Relaxed surfaces of HfNb3C4 (R-3m)

Miller indices refer to the conventional cell with roughly a = 3.2 Å, c = 31.3 Å. A slab's termination, or an adsorbate's site, needn't be the most stable one. Unless it was free, the lattice is the bulk crystal's, which may come from another functional.

A (01-18) slab (16 C, 4 Hf and 12 Nb atoms), relaxed in RPBE:
32
Lattice="3.2118 0 0 0 12.858 0 0 0 21.8853" pbc="T T F"
C 0 3.166 7.467
C 0 6.522 7.506
C 0 9.671 7.54
C 0 12.852 7.513
Hf 1.606 4.85 7.561
Nb 1.606 1.575 7.665
Nb 1.606 8.096 7.712
Nb 1.606 11.265 7.717
C 1.606 1.585 9.745
Hf 0 3.254 9.832
C 1.606 4.88 9.759
C 1.606 8.074 9.766
C 1.606 11.251 9.781
Nb 0 12.826 9.848
Nb 0 6.457 9.878
Nb 0 9.679 9.883
Nb 1.606 4.889 12.038
Nb 1.606 8.036 12.002
Nb 1.606 11.259 12.008
Hf 1.606 1.603 12.053
C 0 3.273 12.14
C 0 6.464 12.104
C 0 9.641 12.12
C 0 12.835 12.126
Nb 0 3.282 14.22
Nb 0 6.451 14.169
Nb 0 9.619 14.174
Hf 0 0.007 14.324
C 1.606 8.044 14.345
C 1.606 1.692 14.418
C 1.606 4.863 14.372
C 1.606 11.194 14.38

A (01-18) slab with N added as an adsorbate (32 C, 8 Hf, 1 N and 24 Nb atoms), relaxed in RPBE with the first 32 atoms held:
65
Lattice="6.4235 0 0 0 12.858 0 0 0 21.8853" pbc="T T F"
C 0 3.166 6.217
C 3.212 3.166 6.217
Hf 1.606 4.85 6.311
Hf 4.818 4.85 6.311
C 0 6.522 6.256
C 3.212 6.522 6.256
C 0 9.671 6.29
C 3.212 9.671 6.29
C 0 12.852 6.263
C 3.212 12.852 6.263
Nb 1.606 1.575 6.415
Nb 4.818 1.575 6.415
Nb 1.606 8.096 6.462
Nb 4.818 8.096 6.462
Nb 1.606 11.265 6.467
Nb 4.818 11.265 6.467
C 1.606 1.585 8.495
C 4.818 1.585 8.495
C 1.606 4.88 8.509
C 4.818 4.88 8.509
C 1.606 8.074 8.516
C 4.818 8.074 8.516
C 1.606 11.251 8.531
C 4.818 11.251 8.531
Hf 0 3.254 8.582
Hf 3.212 3.254 8.582
Nb 0 6.457 8.628
Nb 3.212 6.457 8.628
Nb 0 9.679 8.633
Nb 3.212 9.679 8.633
Nb 0 12.826 8.598
Nb 3.212 12.826 8.598
Nb 4.812 8.042 10.734
Nb 1.617 11.262 10.683
Hf 1.611 1.593 10.823
Hf 4.825 1.603 10.8
Nb 1.605 4.899 10.77
Nb 4.818 4.896 10.775
C 0.004 6.469 10.841
C 3.207 6.473 10.842
Nb 1.605 8.063 10.76
Nb 4.824 11.272 10.791
C 0.004 3.282 10.878
C 3.215 3.284 10.881
C 6.415 9.644 10.875
C 3.198 9.656 10.877
C 0.008 12.834 10.894
C 3.22 12.84 10.896
Nb 0.008 6.434 12.905
Nb 3.204 6.46 12.906
Nb 6.319 9.532 12.937
Nb 0.012 3.31 12.959
Nb 3.207 3.317 12.959
Nb 3.196 9.602 12.963
Hf 3.269 0.076 13.138
Hf 6.404 0.078 13.145
C 1.622 1.777 13.126
C 1.607 4.884 13.109
C 4.821 4.888 13.124
C 1.585 8.046 13.093
C 4.808 8.064 13.089
C 4.837 1.699 13.187
C 4.882 11.215 13.161
C 1.846 11.082 13.879
N 1.564 12.1 14.567

A (01-18) slab with N added as an adsorbate (32 C, 8 Hf, 1 N and 24 Nb atoms), relaxed in RPBE with the first 32 atoms held:
65
Lattice="6.4235 0 0 0 12.858 0 0 0 21.8853" pbc="T T F"
C 0 3.166 6.217
C 3.212 3.166 6.217
Hf 1.606 4.85 6.311
Hf 4.818 4.85 6.311
C 0 6.522 6.256
C 3.212 6.522 6.256
C 0 9.671 6.29
C 3.212 9.671 6.29
C 0 12.852 6.263
C 3.212 12.852 6.263
Nb 1.606 1.575 6.415
Nb 4.818 1.575 6.415
Nb 1.606 8.096 6.462
Nb 4.818 8.096 6.462
Nb 1.606 11.265 6.467
Nb 4.818 11.265 6.467
C 1.606 1.585 8.495
C 4.818 1.585 8.495
C 1.606 4.88 8.509
C 4.818 4.88 8.509
C 1.606 8.074 8.516
C 4.818 8.074 8.516
C 1.606 11.251 8.531
C 4.818 11.251 8.531
Hf 0 3.254 8.582
Hf 3.212 3.254 8.582
Nb 0 6.457 8.628
Nb 3.212 6.457 8.628
Nb 0 9.679 8.633
Nb 3.212 9.679 8.633
Nb 0 12.826 8.598
Nb 3.212 12.826 8.598
Nb 1.606 8.042 10.737
Nb 4.818 8.035 10.731
Hf 1.606 1.595 10.821
Hf 4.818 1.593 10.769
Nb 1.606 4.878 10.778
Nb 4.818 4.873 10.785
C 0 6.459 10.843
C 3.211 6.459 10.843
Nb 1.606 11.271 10.756
Nb 4.818 11.267 10.784
C 3.214 3.272 10.882
C 6.421 3.272 10.882
C 0.003 9.638 10.859
C 3.208 9.638 10.859
C 0.001 12.837 10.885
C 3.21 12.837 10.885
Nb 3.214 6.459 12.908
Nb 6.422 6.459 12.908
Nb 3.216 9.595 12.913
Nb 6.42 9.595 12.913
Nb 0.041 3.354 12.973
Nb 3.17 3.354 12.973
C 1.606 4.86 13.14
C 4.818 4.876 13.113
C 1.606 8.031 13.1
C 4.818 8.029 13.079
C 4.818 11.118 13.061
Hf 0.035 12.813 13.128
Hf 3.177 12.813 13.128
C 1.606 1.693 13.194
C 1.606 11.189 13.154
C 4.818 1.8 13.633
N 4.818 0.778 14.432

A (01-18) slab with N added as an adsorbate (32 C, 8 Hf, 1 N and 24 Nb atoms), relaxed in RPBE with the first 32 atoms held:
65
Lattice="6.4235 0 0 0 12.858 0 0 0 21.8853" pbc="T T F"
C 0 3.166 6.217
C 3.212 3.166 6.217
Hf 1.606 4.85 6.311
Hf 4.818 4.85 6.311
C 0 6.522 6.256
C 3.212 6.522 6.256
C 0 9.671 6.29
C 3.212 9.671 6.29
C 0 12.852 6.263
C 3.212 12.852 6.263
Nb 1.606 1.575 6.415
Nb 4.818 1.575 6.415
Nb 1.606 8.096 6.462
Nb 4.818 8.096 6.462
Nb 1.606 11.265 6.467
Nb 4.818 11.265 6.467
C 1.606 1.585 8.495
C 4.818 1.585 8.495
C 1.606 4.88 8.509
C 4.818 4.88 8.509
C 1.606 8.074 8.516
C 4.818 8.074 8.516
C 1.606 11.251 8.531
C 4.818 11.251 8.531
Hf 0 3.254 8.582
Hf 3.212 3.254 8.582
Nb 0 6.457 8.628
Nb 3.212 6.457 8.628
Nb 0 9.679 8.633
Nb 3.212 9.679 8.633
Nb 0 12.826 8.598
Nb 3.212 12.826 8.598
Nb 1.603 8.046 10.735
Nb 4.824 8.037 10.749
Nb 1.595 11.259 10.75
Hf 1.593 1.613 10.794
Hf 4.826 1.613 10.829
Nb 1.595 4.886 10.783
Nb 4.824 4.864 10.787
C 3.211 6.468 10.846
C 6.419 6.467 10.848
Nb 4.823 11.274 10.753
C 0.004 3.288 10.879
C 3.207 3.278 10.873
C 3.214 9.642 10.863
C 6.417 9.644 10.863
C 0.004 12.832 10.879
C 3.205 12.835 10.868
Nb 3.198 6.466 12.909
Nb 6.42 6.473 12.919
Nb 0 9.603 12.918
Nb 3.208 9.607 12.913
Nb 3.281 3.315 12.958
Nb 6.417 3.366 13.028
C 4.723 1.708 13.112
C 1.606 4.88 13.142
C 4.83 4.879 13.123
C 1.606 8.044 13.098
C 4.822 8.044 13.092
C 1.608 11.185 13.126
C 4.82 11.18 13.141
Hf 3.245 12.814 13.052
Hf 6.414 12.799 13.116
C 1.663 1.69 13.438
N 0.662 1.73 14.311

A (01-18) slab (32 C, 8 Hf and 24 Nb atoms), relaxed in RPBE with the first 32 atoms held:
64
Lattice="6.4235 0 0 0 12.858 0 0 0 21.8853" pbc="T T F"
C 0 3.166 6.217
C 3.212 3.166 6.217
Hf 1.606 4.85 6.311
Hf 4.818 4.85 6.311
C 0 6.522 6.256
C 3.212 6.522 6.256
C 0 9.671 6.29
C 3.212 9.671 6.29
C 0 12.852 6.263
C 3.212 12.852 6.263
Nb 1.606 1.575 6.415
Nb 4.818 1.575 6.415
Nb 1.606 8.096 6.462
Nb 4.818 8.096 6.462
Nb 1.606 11.265 6.467
Nb 4.818 11.265 6.467
C 1.606 1.585 8.495
C 4.818 1.585 8.495
C 1.606 4.88 8.509
C 4.818 4.88 8.509
C 1.606 8.074 8.516
C 4.818 8.074 8.516
C 1.606 11.251 8.531
C 4.818 11.251 8.531
Hf 0 3.254 8.582
Hf 3.212 3.254 8.582
Nb 0 6.457 8.628
Nb 3.212 6.457 8.628
Nb 0 9.679 8.633
Nb 3.212 9.679 8.633
Nb 0 12.826 8.598
Nb 3.212 12.826 8.598
Nb 1.607 8.041 10.749
Nb 4.818 8.041 10.749
Hf 1.606 1.604 10.803
Hf 4.817 1.604 10.803
Nb 1.607 4.887 10.789
Nb 4.818 4.888 10.788
Nb 1.606 11.264 10.759
Nb 4.817 11.264 10.758
C 0 3.275 10.888
C 3.211 3.275 10.888
C 0 6.468 10.853
C 3.211 6.467 10.854
C 3.212 9.643 10.867
C 6.422 9.642 10.868
C 0 12.837 10.875
C 3.212 12.838 10.875
Nb 0 6.455 12.92
Nb 3.212 6.454 12.92
Nb 3.211 9.622 12.921
Nb 6.422 9.621 12.921
Nb 3.211 3.286 12.969
Nb 6.423 3.286 12.969
Hf 0.001 0.01 13.075
Hf 3.213 0.01 13.075
C 1.605 4.868 13.122
C 4.816 4.868 13.122
C 1.605 8.047 13.098
C 4.817 8.047 13.098
C 1.607 11.199 13.126
C 4.818 11.199 13.128
C 1.606 1.698 13.169
C 4.818 1.698 13.169
